Relaxed surfaces of Se25Be24S5Mg6 (Pm)

Miller indices refer to the conventional cell with roughly a = 5.2 Å, b = 3.7 Å, c = 55.8 Å, beta = 90.1°. A slab's termination, or an adsorbate's site, needn't be the most stable one. Unless it was free, the lattice is the bulk crystal's, which may come from another functional.

A (001) slab (24 Be, 6 Mg, 5 S and 25 Se atoms), relaxed in r2SCAN+rVV10 with the first 48 atoms held:
60
Lattice="3.6487 0 0 0 5.1806 0 0 0 67.2923" pbc="T T F"
Mg 0 3.128 12.734
S 0 0.536 12.808
S 1.824 3.127 14.577
Mg 1.824 0.55 14.691
Mg 0 3.17 16.333
S 0 0.486 16.448
Be 0 1.299 18.357
Se 1.824 2.689 18.378
Se 0 0.056 20.18
Be 1.824 3.957 20.187
Be 0 1.368 21.993
Se 1.824 2.657 22
Se 0 0.067 23.808
Be 1.824 3.954 23.813
Be 0 1.365 25.625
Se 1.824 2.657 25.628
Se 0 0.067 27.441
Be 1.824 3.955 27.443
Be 0 1.365 29.258
Se 1.824 2.657 29.258
Se 0 0.067 31.073
Be 1.824 3.955 31.074
Be 0 1.365 32.89
Se 1.824 2.658 32.889
Se 0 0.068 34.705
Be 1.824 3.956 34.705
Be 0 1.365 36.521
Se 1.824 2.658 36.521
Se 0 0.068 38.336
Be 1.824 3.956 38.337
Be 0 1.366 40.153
Se 1.824 2.658 40.152
Se 0 0.068 41.968
Be 1.824 3.956 41.968
Be 0 1.366 43.784
Se 1.824 2.659 43.784
Se 0 0.068 45.599
Be 1.824 3.957 45.6
Be 0 1.366 47.415
Se 1.824 2.659 47.415
Se 0 0.069 49.231
Be 1.824 3.957 49.231
Be 0 1.367 51.047
Se 1.824 2.659 51.046
Se 0 0.069 52.862
Be 1.824 3.957 52.862
Be 0 1.366 54.679
Se 1.824 2.659 54.678
Se 1.824 3.131 7.046
Mg 1.824 0.538 7.498
Mg 0 3.129 8.959
S 0 0.538 9.147
S 1.824 3.128 10.919
Mg 1.824 0.537 11.023
Se 0 0.08 56.506
Be 1.824 3.96 56.481
Se 1.824 2.652 58.311
Be 0 1.356 58.378
Be 1.824 4.306 59.708
Se 0 0.137 60.244

A (001) slab (24 Be, 6 Mg, 5 S and 25 Se atoms), relaxed in r2SCAN+rVV10 with the first 48 atoms held:
60
Lattice="3.6487 0 0 0 5.1806 0 0 0 67.4488" pbc="T T F"
S 0 0.463 12.932
Mg 0 3.063 12.856
S 1.824 3.049 14.711
Mg 1.824 0.46 14.777
Mg 0 3.049 16.527
S 0 0.458 16.602
S 1.824 3.049 18.371
Mg 1.824 0.472 18.485
Mg 0 3.092 20.127
S 0 0.408 20.242
Be 0 1.22 22.15
Se 1.824 2.611 22.172
Be 1.824 3.879 23.98
Se 0 5.158 23.973
Be 0 1.29 25.786
Se 1.824 2.579 25.793
Be 1.824 3.876 27.607
Se 0 5.169 27.601
Be 0 1.287 29.419
Se 1.824 2.579 29.421
Be 1.824 3.877 31.237
Se 0 5.17 31.235
Be 0 1.287 33.051
Se 1.824 2.579 33.052
Be 1.824 3.877 34.868
Se 0 5.17 34.867
Be 0 1.287 36.683
Se 1.824 2.58 36.683
Be 1.824 3.878 38.499
Se 0 5.17 38.498
Be 0 1.287 40.314
Se 1.824 2.58 40.314
Be 1.824 3.878 42.13
Se 0 5.17 42.13
Be 0 1.288 43.946
Se 1.824 2.58 43.946
Be 1.824 3.878 45.762
Se 0 5.171 45.761
Be 0 1.288 47.577
Se 1.824 2.581 47.577
Be 1.824 3.878 49.393
Se 0 5.171 49.393
Be 0 1.288 51.209
Se 1.824 2.581 51.208
Be 1.824 3.879 53.025
Se 0 5.171 53.024
Be 0 1.288 54.84
Se 1.824 2.581 54.84
Se 1.824 2.739 7.065
Be 0 1.769 7.663
Be 1.824 3.945 8.892
Se 0 0.115 9.018
Se 1.824 2.994 10.94
Mg 1.824 0.441 11.158
Be 1.824 3.882 56.643
Se 0 0.002 56.667
Be 0 1.278 58.538
Se 1.824 2.574 58.474
Be 1.824 4.227 59.871
Se 0 0.058 60.406
